Relaxed structures: Cmce CoGe2(110) on P6/mmm Li3N(10-10)

2 cells of CoGe2(110) on 5 of Li3N(10-10), with [1-1-2] along [2-423]; the film is strained by +3.9% and −1.0% in the plane and −0.9% along its normal. The learned potential PET-MAD placed the film on the substrate, for up to three pairs of terminations. DFT then relaxed up to 6 Å on each side of the interface, with the rest of the substrate held and the rest of the film rigid, and the same atoms of each slab alone.

The interface (20 Co, 40 Ge, 120 Li and 40 N atoms), relaxed in r2SCAN+rVV10:
220
Lattice="-7.2212 3.8532 0 -3.6106 -7.7063 0 0 0 50.4" pbc="T T F"
Li -3.608 -5.784 7.091
Li -7.218 -1.931 7.091
Li -3.608 -1.931 7.091
Li -7.218 1.922 7.091
Li -3.608 1.922 7.091
N -5.417 -5.782 8.144
Li -9.023 -3.854 8.091
Li -5.412 -3.854 8.091
N -9.027 -1.928 8.144
N -5.417 -1.928 8.144
N -1.806 -1.928 8.144
Li -9.023 -0.001 8.091
Li -5.412 -0.001 8.091
Li -1.801 -0.001 8.091
N -5.416 1.925 8.144
Li -3.614 -5.782 9.18
Li -7.224 -1.929 9.18
Li -3.614 -1.929 9.18
Li -7.224 1.924 9.18
Li -3.614 1.924 9.18
Li -5.422 -5.778 10.203
Li -9.032 -1.925 10.203
Li -5.422 -1.925 10.203
Li -1.811 -1.925 10.203
Li -5.422 1.928 10.203
Li -3.61 -7.705 11.244
N -3.611 -5.779 11.243
Li -7.221 -3.851 11.244
Li -3.61 -3.851 11.244
N -7.222 -1.925 11.243
N -3.611 -1.925 11.243
Li -7.221 0.002 11.244
Li -3.61 0.002 11.244
N -7.222 1.928 11.243
N -3.611 1.928 11.243
Li -5.416 -5.78 12.269
Li -9.027 -1.927 12.269
Li -5.416 -1.927 12.269
Li -1.805 -1.927 12.269
Li -5.416 1.927 12.269
Li -3.611 -5.78 13.311
Li -7.221 -1.927 13.311
Li -3.611 -1.927 13.311
Li -7.221 1.927 13.311
Li -3.611 1.927 13.311
N -5.416 -5.78 14.354
Li -9.026 -3.853 14.354
Li -5.416 -3.853 14.354
Li -1.805 -3.853 14.354
N -9.027 -1.927 14.354
N -5.416 -1.927 14.354
N -1.805 -1.927 14.354
Li -5.416 0 14.354
Li -1.805 0 14.354
N -5.416 1.927 14.354
Li -3.611 -5.78 15.396
Li -7.221 -1.927 15.396
Li -3.611 -1.927 15.396
Li -7.221 1.927 15.396
Li -3.611 1.927 15.396
Li -5.416 -5.78 16.438
Li -9.027 -1.927 16.438
Li -5.416 -1.927 16.438
Li -1.805 -1.927 16.438
Li -5.416 1.927 16.438
N -3.611 -5.78 17.48
Li -7.221 -3.853 17.48
Li -3.611 -3.853 17.48
N -7.221 -1.927 17.48
N -3.611 -1.927 17.48
Li -7.221 0 17.48
Li -3.611 0 17.48
Li 0 0 17.48
N -7.221 1.927 17.48
N -3.611 1.927 17.48
Li -5.416 -5.78 18.523
Li -9.027 -1.927 18.523
Li -5.416 -1.927 18.523
Li -1.805 -1.927 18.523
Li -5.416 1.927 18.523
Li -3.611 -5.78 19.565
Li -7.221 -1.927 19.565
Li -3.611 -1.927 19.565
Li -7.221 1.927 19.565
Li -3.611 1.927 19.565
N -5.416 -5.78 20.607
Li -9.026 -3.853 20.607
Li -5.416 -3.853 20.607
Li -1.805 -3.853 20.607
N -9.027 -1.927 20.607
N -5.416 -1.927 20.607
N -1.805 -1.927 20.607
Li -5.416 0 20.607
Li -1.805 0 20.607
N -5.416 1.927 20.607
Li -3.611 -5.78 21.65
Li -7.221 -1.927 21.65
Li -3.611 -1.927 21.65
Li -7.221 1.927 21.65
Li -3.611 1.927 21.65
Li -5.416 -5.78 22.692
Li -9.027 -1.927 22.692
Li -5.416 -1.927 22.692
Li -1.805 -1.927 22.692
Li -5.416 1.927 22.692
N -3.611 -5.78 23.734
Li -7.221 -3.853 23.734
Li -3.611 -3.853 23.734
N -7.221 -1.927 23.734
N -3.611 -1.927 23.734
Li -7.221 0 23.734
Li -3.611 0 23.734
Li 0 0 23.734
N -7.221 1.927 23.734
N -3.611 1.927 23.734
Li -5.416 -5.78 24.776
Li -9.027 -1.927 24.776
Li -5.416 -1.927 24.776
Li -1.805 -1.927 24.776
Li -5.416 1.927 24.776
Li -3.611 -5.78 25.819
Li -7.221 -1.927 25.819
Li -3.611 -1.927 25.819
Li -7.221 1.927 25.819
Li -3.611 1.927 25.819
Li -5.384 -3.868 26.737
N -5.416 -1.958 26.771
Li -5.444 -0.035 26.846
Li -1.8 -0.022 26.846
N -5.428 -5.789 26.885
Li -8.991 -3.886 26.853
Li -1.829 -3.881 26.905
N -9.077 -1.974 26.85
N -1.766 -1.935 26.864
N -5.376 1.891 26.911
Li -7.283 -2.066 27.813
Li -3.521 -1.943 27.892
Li -3.488 1.692 27.925
Li -7.239 1.99 27.911
Li -3.727 -6.035 27.959
Li -5.419 -2.014 28.767
Li -5.314 2.029 28.93
Li -9.072 -1.871 28.982
Li -5.443 -5.088 29.053
Li -1.807 -2.018 29.249
N -7.21 -1.922 29.707
Li -6.898 -0.062 29.71
N -3.724 -2.043 29.831
N -7.012 1.951 29.918
N -3.764 -5.883 30.002
N -7.122 -5.714 30.092
Li -1.797 0.686 30.127
Li -3.613 -3.963 30.156
Li -7.443 -3.708 30.177
Li -10.392 -3.839 30.394
Li -4.005 -0.206 30.479
Li -5.532 -2.153 30.908
Li -8.372 -1.426 31.236
Li -5.263 1.973 31.218
Li -2.92 -2.349 31.547
Ge -7.639 1.361 31.615
Co -4.044 -5.892 31.919
Ge -6.346 -5.371 31.854
Co -6.203 -0.139 32.661
Ge -1.379 -0.322 32.836
Ge -9.489 -3.399 32.89
Ge -6.895 -2.397 33.048
Ge -4.372 -1.393 33.162
Co -5.041 -3.819 33.349
Ge -2.819 -4.539 33.527
Ge -4.412 1.296 33.534
Co -6.61 2.187 33.589
Ge -5.245 -5.879 34.557
Co -8.522 -2.14 34.741
Co -2.96 -0.241 34.724
Ge -7.15 -0.008 34.69
Ge -9.212 -4.401 35.406
Ge -6.54 -3.573 35.364
Ge -3.844 -2.611 35.373
Ge -1.089 -1.587 35.356
Co -1.94 -3.905 35.926
Co -3.729 1.892 35.892
Ge -3.326 -6.002 36.133
Ge -5.102 -0.198 36.134
Ge -7.694 -1.647 37.043
Ge -2.27 0.266 37.034
Co -5.406 -2.438 37.203
Co -7.18 3.335 37.252
Ge -6.175 -4.748 37.831
Ge -3.47 -3.802 37.829
Ge -7.98 1.032 37.831
Ge -5.275 1.977 37.829
Co -4.265 -6.099 38.406
Co -6.07 -0.32 38.406
Ge -9.174 -3.044 38.562
Ge -3.758 -1.118 38.562
Ge -6.344 -2.569 39.503
Ge -0.928 -0.642 39.503
Co -7.717 -4.686 39.718
Co -2.301 -2.759 39.718
Ge -5.805 -6.02 40.287
Ge -3.099 -5.037 40.274
Ge -7.61 -0.241 40.287
Ge -4.904 0.743 40.274
Co -8.383 -2.533 40.803
Co -2.968 -0.606 40.803
Ge -4.358 -2.638 40.997
Ge -6.163 3.142 40.997
Co -4.667 -4.878 42.074
Co -6.472 0.901 42.074
Ge -6.915 -4.128 42.181
Ge -1.5 -2.202 42.181
Ge -7.345 -1.318 42.71
Ge -1.929 0.609 42.71
Ge -9.899 -2.281 42.758
Ge -4.483 -0.355 42.758
Co -5.363 -2.546 43.047
Co -7.168 3.234 43.047
Ge -3.309 -3.502 43.437
Ge -5.114 2.278 43.437

The strained slab of Cmce CoGe2(110) alone (20 Co and 40 Ge atoms), relaxed in r2SCAN+rVV10:
60
Lattice="-7.2212 3.8532 0 -3.6106 -7.7063 0 0 0 25.6" pbc="T T F"
Ge -6.262 -5.11 7.146
Ge -8.067 0.67 7.146
Co -4.218 -6.073 7.542
Co -6.023 -0.293 7.542
Ge -6.873 -2.486 7.841
Ge -1.458 -0.56 7.841
Ge -9.466 -3.449 7.931
Ge -4.05 -1.523 7.931
Ge -2.635 -4.537 8.451
Co -4.874 -3.748 8.51
Ge -4.441 1.243 8.451
Co -6.68 2.032 8.51
Ge -5.227 -5.98 9.607
Ge -7.032 -0.2 9.607
Co -8.409 -2.236 9.792
Co -2.993 -0.309 9.792
Ge -9.167 -4.528 10.34
Ge -6.469 -3.592 10.331
Ge -3.751 -2.602 10.34
Ge -1.053 -1.666 10.331
Co -1.861 -3.959 10.883
Co -3.666 1.821 10.883
Ge -3.25 -6.057 11.109
Ge -5.055 -0.277 11.109
Ge -7.621 -1.733 12.038
Ge -2.205 0.194 12.038
Co -5.318 -2.517 12.203
Co -7.123 3.262 12.203
Ge -6.113 -4.822 12.802
Ge -3.408 -3.877 12.799
Ge -7.918 0.957 12.802
Ge -5.213 1.903 12.799
Co -4.204 -6.174 13.376
Co -6.009 -0.394 13.376
Ge -9.112 -3.119 13.533
Ge -3.696 -1.192 13.533
Ge -6.283 -2.643 14.473
Ge -0.867 -0.717 14.473
Co -7.655 -4.76 14.688
Co -2.24 -2.833 14.688
Ge -3.038 -5.111 15.245
Ge -4.843 0.669 15.245
Ge -5.743 -6.095 15.258
Ge -7.549 -0.315 15.258
Co -8.322 -2.607 15.773
Co -2.906 -0.681 15.773
Ge -4.296 -2.713 15.968
Ge -6.101 3.067 15.968
Co -4.605 -4.953 17.044
Co -6.411 0.827 17.044
Ge -6.854 -4.203 17.152
Ge -1.438 -2.276 17.152
Ge -9.838 -2.356 17.729
Ge -7.283 -1.392 17.681
Ge -4.422 -0.429 17.729
Ge -1.867 0.534 17.681
Co -5.301 -2.62 18.018
Co -7.107 3.159 18.018
Ge -3.247 -3.576 18.408
Ge -5.053 2.203 18.408

The interface (20 Co, 40 Ge, 120 Li and 40 N atoms), relaxed in r2SCAN+rVV10:
220
Lattice="-7.2212 3.8532 0 -3.6106 -7.7063 0 0 0 50.4" pbc="T T F"
Li -3.608 -5.784 6.727
Li -7.218 -1.931 6.727
Li -3.608 -1.931 6.727
Li -7.218 1.922 6.727
Li -3.608 1.922 6.727
Li -9.023 -3.854 7.727
Li -5.412 -3.854 7.727
Li -9.023 -0.001 7.727
Li -5.412 -0.001 7.727
Li -1.801 -0.001 7.727
N -5.417 -5.782 7.78
N -9.027 -1.928 7.78
N -5.417 -1.928 7.78
N -1.806 -1.928 7.78
N -5.416 1.925 7.78
Li -3.614 -5.782 8.816
Li -7.224 -1.929 8.816
Li -3.614 -1.929 8.816
Li -7.224 1.924 8.816
Li -3.614 1.924 8.816
Li -5.422 -5.778 9.839
Li -9.032 -1.925 9.839
Li -5.422 -1.925 9.839
Li -1.811 -1.925 9.839
Li -5.422 1.928 9.839
Li -3.61 -7.705 10.88
N -3.611 -5.779 10.879
Li -7.221 -3.851 10.88
Li -3.61 -3.851 10.88
N -7.222 -1.925 10.879
N -3.611 -1.925 10.879
Li -7.221 0.002 10.88
Li -3.61 0.002 10.88
N -7.222 1.928 10.879
N -3.611 1.928 10.879
Li -5.416 -5.78 11.905
Li -9.027 -1.927 11.905
Li -5.416 -1.927 11.905
Li -1.805 -1.927 11.905
Li -5.416 1.927 11.905
Li -3.611 -5.78 12.947
Li -7.221 -1.927 12.947
Li -3.611 -1.927 12.947
Li -7.221 1.927 12.947
Li -3.611 1.927 12.947
N -5.416 -5.78 13.99
Li -9.026 -3.853 13.99
Li -5.416 -3.853 13.99
Li -1.805 -3.853 13.99
N -9.027 -1.927 13.99
N -5.416 -1.927 13.99
N -1.805 -1.927 13.99
Li -5.416 0 13.99
Li -1.805 0 13.99
N -5.416 1.927 13.99
Li -3.611 -5.78 15.032
Li -7.221 -1.927 15.032
Li -3.611 -1.927 15.032
Li -7.221 1.927 15.032
Li -3.611 1.927 15.032
Li -5.416 -5.78 16.074
Li -9.027 -1.927 16.074
Li -5.416 -1.927 16.074
Li -1.805 -1.927 16.074
Li -5.416 1.927 16.074
N -3.611 -5.78 17.116
Li -7.221 -3.853 17.116
Li -3.611 -3.853 17.116
N -7.221 -1.927 17.116
N -3.611 -1.927 17.116
Li -7.221 0 17.116
Li -3.611 0 17.116
Li 0 0 17.116
N -7.221 1.927 17.116
N -3.611 1.927 17.116
Li -5.416 -5.78 18.159
Li -9.027 -1.927 18.159
Li -5.416 -1.927 18.159
Li -1.805 -1.927 18.159
Li -5.416 1.927 18.159
Li -3.611 -5.78 19.201
Li -7.221 -1.927 19.201
Li -3.611 -1.927 19.201
Li -7.221 1.927 19.201
Li -3.611 1.927 19.201
N -5.416 -5.78 20.243
Li -9.026 -3.853 20.243
Li -5.416 -3.853 20.243
Li -1.805 -3.853 20.243
N -9.027 -1.927 20.243
N -5.416 -1.927 20.243
N -1.805 -1.927 20.243
Li -5.416 0 20.243
Li -1.805 0 20.243
N -5.416 1.927 20.243
Li -3.611 -5.78 21.286
Li -7.221 -1.927 21.286
Li -3.611 -1.927 21.286
Li -7.221 1.927 21.286
Li -3.611 1.927 21.286
Li -5.416 -5.78 22.328
Li -9.027 -1.927 22.328
Li -5.416 -1.927 22.328
Li -1.805 -1.927 22.328
Li -5.416 1.927 22.328
N -3.611 -5.78 23.37
Li -7.221 -3.853 23.37
Li -3.611 -3.853 23.37
N -7.221 -1.927 23.37
N -3.611 -1.927 23.37
Li -7.221 0 23.37
Li -3.611 0 23.37
Li 0 0 23.37
N -7.221 1.927 23.37
N -3.611 1.927 23.37
Li -5.416 -5.78 24.412
Li -9.027 -1.927 24.412
Li -5.416 -1.927 24.412
Li -1.805 -1.927 24.412
Li -5.416 1.927 24.412
Li -3.611 -5.78 25.455
Li -7.221 -1.927 25.455
Li -3.611 -1.927 25.455
Li -7.221 1.927 25.455
Li -3.611 1.927 25.455
Li -8.985 -0.017 26.35
N -5.448 -5.773 26.428
N -1.79 -1.952 26.448
N -8.98 -1.918 26.399
Li -5.437 -3.852 26.479
Li -9.018 -3.835 26.475
N -5.465 -1.922 26.543
Li -5.453 0.012 26.549
Li -1.789 0.002 26.468
N -5.443 1.951 26.513
Li -7.268 -5.692 27.499
Li -3.679 -1.979 27.454
Li -7.154 1.994 27.54
Li -7.423 -1.916 27.628
Li -3.15 -5.717 27.753
Li -5.311 -5.739 28.4
Li -1.833 -2.258 28.377
Li -5.4 -1.978 28.716
Li -5.389 1.915 28.839
Li -3.405 -0.026 29.173
N -3.545 -1.939 29.369
N -3.519 1.853 29.439
N -7.304 1.89 29.629
N -3.695 -5.765 29.703
Li -0.132 0.04 29.676
Li -3.722 -3.817 29.791
Li -7.173 -3.987 29.891
Li -8.991 -1.917 29.931
N -7.008 -1.972 29.986
Li -7.092 -0.008 30.097
Li -1.985 -1.766 30.355
Li -5.541 -5.815 30.543
Li -4.499 -1.578 30.992
Li -4.293 1.421 31.133
Ge -7.067 2.114 31.533
Li -3.545 -5.749 31.644
Co -6.947 -2.137 31.72
Co -1.552 -0.158 32.239
Ge -5.1 -3.501 32.586
Ge -7.73 -4.253 32.65
Ge -2.193 -2.373 32.72
Co -7.531 0.126 32.978
Co -5.814 -5.638 33.247
Ge -8.719 -1.883 33.358
Ge -3.519 0.016 33.358
Ge -6.039 -1.35 34.05
Ge -4.095 -7.136 34.091
Co -3.824 -2.225 34.382
Co -9.101 -4.002 34.55
Ge -6.366 1.384 34.8
Ge -4.572 -4.485 35.005
Ge -1.786 -3.488 35.024
Ge -7.303 -5.436 35.079
Co -9.827 -1.861 35.541
Co -4.44 -0.033 35.523
Ge -2.113 -0.792 35.736
Ge -7.465 -2.669 35.755
Ge -10.107 -4.133 36.686
Ge -4.672 -2.207 36.661
Co -7.863 1.475 36.828
Co -6.07 -4.312 36.87
Ge -8.665 -0.812 37.42
Ge -3.249 1.115 37.42
Ge -4.142 -5.663 37.471
Ge -5.947 0.117 37.471
Co -6.741 -2.168 38.024
Co -1.325 -0.241 38.024
Ge -8.126 -4.278 38.225
Ge -2.71 -2.351 38.225
Ge -5.276 -3.771 39.117
Ge -7.081 2.009 39.117
Co -2.958 -4.59 39.317
Co -4.763 1.19 39.317
Ge -3.742 -6.91 39.896
Ge -8.276 -2.105 39.9
Ge -5.547 -1.13 39.896
Ge -2.86 -0.179 39.9
Co -9.051 -4.369 40.495
Co -3.635 -2.442 40.495
Ge -6.746 -5.142 40.638
Ge -8.551 0.638 40.638
Ge -3.917 -4.651 41.531
Ge -5.723 1.129 41.531
Co -5.3 -6.778 41.667
Co -7.105 -0.998 41.667
Ge -7.883 -3.257 42.383
Ge -5.233 -2.355 42.434
Ge -2.467 -1.331 42.383
Ge -7.038 3.424 42.434
Co -5.96 -4.615 42.801
Co -7.765 1.165 42.801
Ge -8.957 -0.828 43.184
Ge -3.541 1.099 43.184
Ge -3.994 -5.878 43.758
Ge -5.8 -0.098 43.758

The strained slab of Cmce CoGe2(110) alone (20 Co and 40 Ge atoms), relaxed in r2SCAN+rVV10:
60
Lattice="-7.2212 3.8532 0 -3.6106 -7.7063 0 0 0 25.6" pbc="T T F"
Co -6.853 -2.201 7.036
Co -1.437 -0.274 7.036
Ge -7.685 -4.352 7.417
Ge -4.873 -3.423 7.376
Ge -2.269 -2.425 7.416
Ge -6.679 2.357 7.376
Co -5.769 -5.635 7.984
Co -7.575 0.144 7.984
Ge -8.84 -1.918 8.142
Ge -3.424 0.009 8.142
Ge -4.192 -7.159 8.984
Ge -5.997 -1.38 8.984
Co -9.165 -4.112 9.307
Co -3.748 -2.185 9.308
Ge -4.561 -4.474 9.775
Ge -6.367 1.305 9.775
Ge -7.26 -5.46 9.851
Ge -1.844 -3.533 9.851
Co -9.862 -1.952 10.319
Co -4.446 -0.025 10.319
Ge -7.527 -2.724 10.581
Ge -2.111 -0.797 10.581
Ge -10.117 -4.166 11.509
Ge -4.701 -2.239 11.509
Co -6.079 -4.35 11.666
Co -7.884 1.43 11.666
Ge -8.679 -0.855 12.247
Ge -3.264 1.071 12.247
Ge -4.156 -5.706 12.298
Ge -5.961 0.073 12.298
Co -6.755 -2.211 12.851
Co -1.339 -0.285 12.851
Ge -8.14 -4.321 13.052
Ge -2.724 -2.395 13.052
Ge -5.29 -3.814 13.944
Ge -7.095 1.966 13.944
Co -2.972 -4.633 14.144
Co -4.778 1.147 14.144
Ge -3.756 -6.953 14.723
Ge -8.29 -2.149 14.727
Ge -5.561 -1.173 14.723
Ge -2.874 -0.222 14.727
Co -9.065 -4.412 15.322
Co -3.649 -2.486 15.322
Ge -6.76 -5.185 15.465
Ge -8.565 0.594 15.465
Ge -3.932 -4.694 16.358
Ge -5.737 1.086 16.358
Co -7.119 -1.042 16.494
Co -1.703 0.885 16.494
Ge -7.897 -3.301 17.21
Ge -2.481 -1.374 17.21
Ge -5.247 -2.399 17.261
Ge -7.052 3.381 17.261
Co -5.974 -4.658 17.628
Co -7.779 1.121 17.628
Ge -8.971 -0.871 18.01
Ge -3.555 1.055 18.01
Ge -4.008 -5.921 18.585
Ge -5.814 -0.142 18.585

The interface (20 Co, 40 Ge, 120 Li and 40 N atoms), relaxed in r2SCAN+rVV10:
220
Lattice="-7.2212 3.8532 0 -3.6106 -7.7063 0 0 0 50.4" pbc="T T F"
Li -3.608 -5.784 6.716
Li -7.218 -1.931 6.716
Li -3.608 -1.931 6.716
Li -7.218 1.922 6.716
Li -3.608 1.922 6.716
Li -9.023 -3.854 7.716
Li -5.412 -3.854 7.716
Li -9.023 -0.001 7.716
Li -5.412 -0.001 7.716
Li -1.801 -0.001 7.716
N -5.417 -5.782 7.77
N -9.027 -1.928 7.77
N -5.417 -1.928 7.77
N -1.806 -1.928 7.77
N -5.416 1.925 7.77
Li -3.614 -5.782 8.806
Li -7.224 -1.929 8.806
Li -3.614 -1.929 8.806
Li -7.224 1.924 8.806
Li -3.614 1.924 8.806
Li -5.422 -5.778 9.829
Li -9.032 -1.925 9.829
Li -5.422 -1.925 9.829
Li -1.811 -1.925 9.829
Li -5.422 1.928 9.829
Li -3.61 -7.705 10.87
N -3.611 -5.779 10.869
Li -7.221 -3.851 10.87
Li -3.61 -3.851 10.87
N -7.222 -1.925 10.869
N -3.611 -1.925 10.869
Li -7.221 0.002 10.87
Li -3.61 0.002 10.87
N -7.222 1.928 10.869
N -3.611 1.928 10.869
Li -5.416 -5.78 11.895
Li -9.027 -1.927 11.895
Li -5.416 -1.927 11.895
Li -1.805 -1.927 11.895
Li -5.416 1.927 11.895
Li -3.611 -5.78 12.937
Li -7.221 -1.927 12.937
Li -3.611 -1.927 12.937
Li -7.221 1.927 12.937
Li -3.611 1.927 12.937
N -5.416 -5.78 13.979
Li -9.026 -3.853 13.979
Li -5.416 -3.853 13.979
Li -1.805 -3.853 13.979
N -9.027 -1.927 13.979
N -5.416 -1.927 13.979
N -1.805 -1.927 13.979
Li -5.416 0 13.979
Li -1.805 0 13.979
N -5.416 1.927 13.979
Li -3.611 -5.78 15.022
Li -7.221 -1.927 15.022
Li -3.611 -1.927 15.022
Li -7.221 1.927 15.022
Li -3.611 1.927 15.022
Li -5.416 -5.78 16.064
Li -9.027 -1.927 16.064
Li -5.416 -1.927 16.064
Li -1.805 -1.927 16.064
Li -5.416 1.927 16.064
N -3.611 -5.78 17.106
Li -7.221 -3.853 17.106
Li -3.611 -3.853 17.106
N -7.221 -1.927 17.106
N -3.611 -1.927 17.106
Li -7.221 0 17.106
Li -3.611 0 17.106
Li 0 0 17.106
N -7.221 1.927 17.106
N -3.611 1.927 17.106
Li -5.416 -5.78 18.148
Li -9.027 -1.927 18.148
Li -5.416 -1.927 18.148
Li -1.805 -1.927 18.148
Li -5.416 1.927 18.148
Li -3.611 -5.78 19.191
Li -7.221 -1.927 19.191
Li -3.611 -1.927 19.191
Li -7.221 1.927 19.191
Li -3.611 1.927 19.191
N -5.416 -5.78 20.233
Li -9.026 -3.853 20.233
Li -5.416 -3.853 20.233
Li -1.805 -3.853 20.233
N -9.027 -1.927 20.233
N -5.416 -1.927 20.233
N -1.805 -1.927 20.233
Li -5.416 0 20.233
Li -1.805 0 20.233
N -5.416 1.927 20.233
Li -3.611 -5.78 21.275
Li -7.221 -1.927 21.275
Li -3.611 -1.927 21.275
Li -7.221 1.927 21.275
Li -3.611 1.927 21.275
Li -5.416 -5.78 22.318
Li -9.027 -1.927 22.318
Li -5.416 -1.927 22.318
Li -1.805 -1.927 22.318
Li -5.416 1.927 22.318
N -3.611 -5.78 23.36
Li -7.221 -3.853 23.36
Li -3.611 -3.853 23.36
N -7.221 -1.927 23.36
N -3.611 -1.927 23.36
Li -7.221 0 23.36
Li -3.611 0 23.36
Li 0 0 23.36
N -7.221 1.927 23.36
N -3.611 1.927 23.36
Li -5.416 -5.78 24.402
Li -9.027 -1.927 24.402
Li -5.416 -1.927 24.402
Li -1.805 -1.927 24.402
Li -5.416 1.927 24.402
Li -3.611 -5.78 25.445
Li -7.221 -1.927 25.445
Li -3.611 -1.927 25.445
Li -7.221 1.927 25.445
Li -3.611 1.927 25.445
N -1.794 -1.912 26.439
Li -1.772 -0.005 26.433
N -5.409 -5.799 26.46
Li -8.996 -3.855 26.52
Li -5.417 -3.853 26.523
Li -1.815 -3.835 26.51
N -9.019 -1.92 26.53
N -5.443 -1.905 26.524
Li -5.456 0.013 26.471
N -5.407 1.925 26.459
Li -3.585 -5.849 27.52
Li -7.258 -1.816 27.532
Li -3.574 -1.781 27.483
Li -3.633 1.796 27.479
Li -7.187 2.005 27.524
Li -5.423 -5.895 28.531
Li -1.736 -1.928 28.565
Li -5.435 1.854 28.622
Li -5.354 -1.844 28.696
Li -9.106 -1.918 28.846
Li -3.625 -3.786 29.169
Li -7.209 -3.954 29.256
N -3.502 -1.93 29.437
N -3.614 1.906 29.484
N -3.721 -5.63 29.555
N -7.219 -2.012 29.597
N -7.185 1.98 29.559
Li -3.543 -0.01 29.682
Li -3.623 -7.616 29.911
Li -7.063 0.107 30.025
Li -5.49 -5.48 30.635
Li -1.719 -1.867 30.739
Li -5.311 2.154 30.793
Li -4.49 -2.219 30.995
Li -2.879 -5.005 31.201
Ge -7.563 -2.378 31.313
Ge -2.737 0.422 32.175
Ge -3.762 -6.745 32.839
Ge -5.686 -0.73 32.798
Co -8.705 -3.53 32.938
Co -3.42 -1.672 33.175
Ge -6.891 -4.924 33.548
Ge -4.272 -3.918 33.476
Ge -5.997 1.914 33.526
Ge -1.548 -3.089 33.55
Co -9.599 -1.463 34.13
Co -4.082 0.527 34.176
Ge -7.256 -2.09 34.297
Ge -1.824 -0.389 34.441
Ge -9.79 -3.639 35.252
Ge -4.421 -1.706 35.275
Co -5.773 -3.79 35.408
Co -7.524 1.961 35.404
Ge -6.563 -6.066 36.019
Ge -3.858 -5.146 36.03
Ge -8.377 -0.313 36.009
Ge -5.628 0.623 36.052
Co -6.457 -1.692 36.627
Co -1.026 0.257 36.627
Ge -7.824 -3.767 36.791
Ge -2.411 -1.852 36.812
Ge -5.001 -3.254 37.725
Ge -6.806 2.525 37.725
Co -2.686 -4.052 37.916
Co -4.492 1.728 37.916
Ge -3.477 -6.347 38.491
Ge -7.994 -1.548 38.488
Ge -5.283 -0.567 38.491
Ge -2.578 0.378 38.488
Co -8.779 -3.825 39.058
Co -3.364 -1.898 39.058
Ge -6.466 -4.639 39.244
Ge -8.271 1.141 39.244
Ge -3.585 -4.136 40.155
Ge -5.39 1.644 40.155
Co -5.02 -6.277 40.375
Co -6.825 -0.497 40.375
Ge -10.332 -3.792 40.922
Ge -7.643 -2.761 40.943
Ge -4.917 -1.866 40.922
Ge -2.227 -0.835 40.943
Co -5.705 -4.112 41.497
Co -7.51 1.668 41.497
Ge -8.814 -0.432 41.766
Ge -3.398 1.494 41.766
Ge -4.131 -5.53 42.541
Ge -5.936 0.25 42.541
Co -9.252 -2.671 42.719
Co -3.837 -0.744 42.719
Ge -7.357 -3.944 43.374
Ge -4.566 -2.916 43.372
Ge -1.941 -2.017 43.374
Ge -6.371 2.864 43.372
Co -2.674 -4.241 43.751
Co -4.479 1.539 43.751

The strained slab of Cmce CoGe2(110) alone (20 Co and 40 Ge atoms), relaxed in r2SCAN+rVV10:
60
Lattice="-7.2212 3.8532 0 -3.6106 -7.7063 0 0 0 25.6" pbc="T T F"
Ge -7.92 -1.387 6.966
Ge -2.505 0.539 6.966
Ge -3.66 -6.637 7.593
Ge -5.465 -0.857 7.593
Co -8.755 -3.648 7.961
Co -3.339 -1.721 7.961
Ge -6.859 -5.018 8.34
Ge -8.665 0.761 8.34
Ge -4.119 -3.939 8.382
Ge -5.924 1.841 8.382
Co -9.497 -1.507 9.037
Co -4.082 0.419 9.037
Ge -7.22 -2.326 9.243
Ge -1.804 -0.399 9.243
Ge -9.771 -3.696 10.11
Ge -4.355 -1.77 10.11
Co -5.712 -3.869 10.24
Co -7.517 1.911 10.24
Ge -6.53 -6.13 10.843
Ge -8.335 -0.351 10.844
Ge -3.811 -5.211 10.885
Ge -5.616 0.568 10.885
Co -6.411 -1.738 11.45
Co -0.995 0.188 11.45
Ge -7.798 -3.848 11.653
Ge -2.382 -1.921 11.653
Ge -4.965 -3.323 12.563
Ge -6.771 2.457 12.563
Co -2.651 -4.12 12.754
Co -4.456 1.659 12.754
Ge -3.442 -6.416 13.329
Ge -7.958 -1.617 13.327
Ge -5.247 -0.636 13.329
Ge -2.542 0.31 13.327
Co -8.744 -3.893 13.896
Co -3.328 -1.967 13.896
Ge -6.43 -4.707 14.082
Ge -8.236 1.072 14.082
Ge -3.549 -4.204 14.994
Ge -5.355 1.575 14.994
Co -4.984 -6.345 15.214
Co -6.789 -0.566 15.214
Ge -10.297 -3.861 15.76
Ge -7.607 -2.83 15.781
Ge -4.881 -1.934 15.76
Ge -2.191 -0.904 15.781
Co -5.669 -4.181 16.335
Co -7.474 1.599 16.335
Ge -8.779 -0.501 16.605
Ge -3.363 1.426 16.605
Ge -4.095 -5.599 17.379
Ge -5.9 0.181 17.379
Co -9.217 -2.739 17.558
Co -3.801 -0.813 17.558
Ge -7.322 -4.013 18.212
Ge -4.53 -2.985 18.21
Ge -1.906 -2.086 18.212
Ge -6.335 2.795 18.21
Co -2.638 -4.309 18.59
Co -4.444 1.47 18.59
